Relaxed crystal structures

MgPdBe4 (F-43m), relaxed in r2SCAN:
{"group": "F-43m", "cell": {"a": 6.278}, "sites": [["Mg", "4a", 0, 0, 0], ["Pd", "4c", 0.25, 0.25, 0.25], ["Be", "16e", 0.6238, 0.6238, 0.6238]]}

TaRuBe4 (F-43m), relaxed in r2SCAN:
{"group": "F-43m", "cell": {"a": 6.266}, "sites": [["Ta", "4a", 0, 0, 0], ["Ru", "4c", 0.25, 0.25, 0.25], ["Be", "16e", 0.626, 0.626, 0.626]]}

PtBe4Al (F-43m), relaxed in MS2:
{"group": "F-43m", "cell": {"a": 6.17}, "sites": [["Pt", "4a", 0, 0, 0], ["Be", "16e", 0.6259, 0.6259, 0.6259], ["Al", "4c", 0.25, 0.25, 0.25]]}

TaRuBe4 (F-43m), relaxed in MS2:
{"group": "F-43m", "cell": {"a": 6.239}, "sites": [["Ta", "4a", 0, 0, 0], ["Ru", "4c", 0.25, 0.25, 0.25], ["Be", "16e", 0.6264, 0.6264, 0.6264]]}

NbRuBe4 (F-43m), relaxed in r2SCAN:
{"group": "F-43m", "cell": {"a": 6.279}, "sites": [["Nb", "4a", 0, 0, 0], ["Ru", "4c", 0.25, 0.25, 0.25], ["Be", "16e", 0.6256, 0.6256, 0.6256]]}

VRuBe4 (F-43m), relaxed in r2SCAN:
{"group": "F-43m", "cell": {"a": 6.077}, "sites": [["V", "4a", 0, 0, 0], ["Ru", "4c", 0.25, 0.25, 0.25], ["Be", "16e", 0.6257, 0.6257, 0.6257]]}

RuBe2 (Fd-3m), relaxed in r2SCAN:
{"group": "Fd-3m", "origin": 2, "cell": {"a": 6.108}, "sites": [["Ru", "8a", 0.125, 0.125, 0.125], ["Be", "16d", 0.5, 0.5, 0.5]]}

PdBe5 (F-43m), relaxed in r2SCAN:
{"group": "F-43m", "cell": {"a": 5.975}, "sites": [["Pd", "4a", 0, 0, 0], ["Be", "4c", 0.25, 0.25, 0.25], ["Be", "16e", 0.6248, 0.6248, 0.6248]]}

LiPdBe4 (F-43m), relaxed in r2SCAN:
{"group": "F-43m", "cell": {"a": 6.123}, "sites": [["Li", "4a", 0, 0, 0], ["Pd", "4c", 0.25, 0.25, 0.25], ["Be", "16e", 0.6246, 0.6246, 0.6246]]}

NiBe4Zn (F-43m), relaxed in r2SCAN:
{"group": "F-43m", "cell": {"a": 5.967}, "sites": [["Ni", "4a", 0, 0, 0], ["Be", "16e", 0.6259, 0.6259, 0.6259], ["Zn", "4c", 0.25, 0.25, 0.25]]}

LiBe4Al (F-43m), relaxed in r2SCAN:
{"group": "F-43m", "cell": {"a": 6.2}, "sites": [["Li", "4a", 0, 0, 0], ["Be", "16e", 0.6252, 0.6252, 0.6252], ["Al", "4c", 0.25, 0.25, 0.25]]}
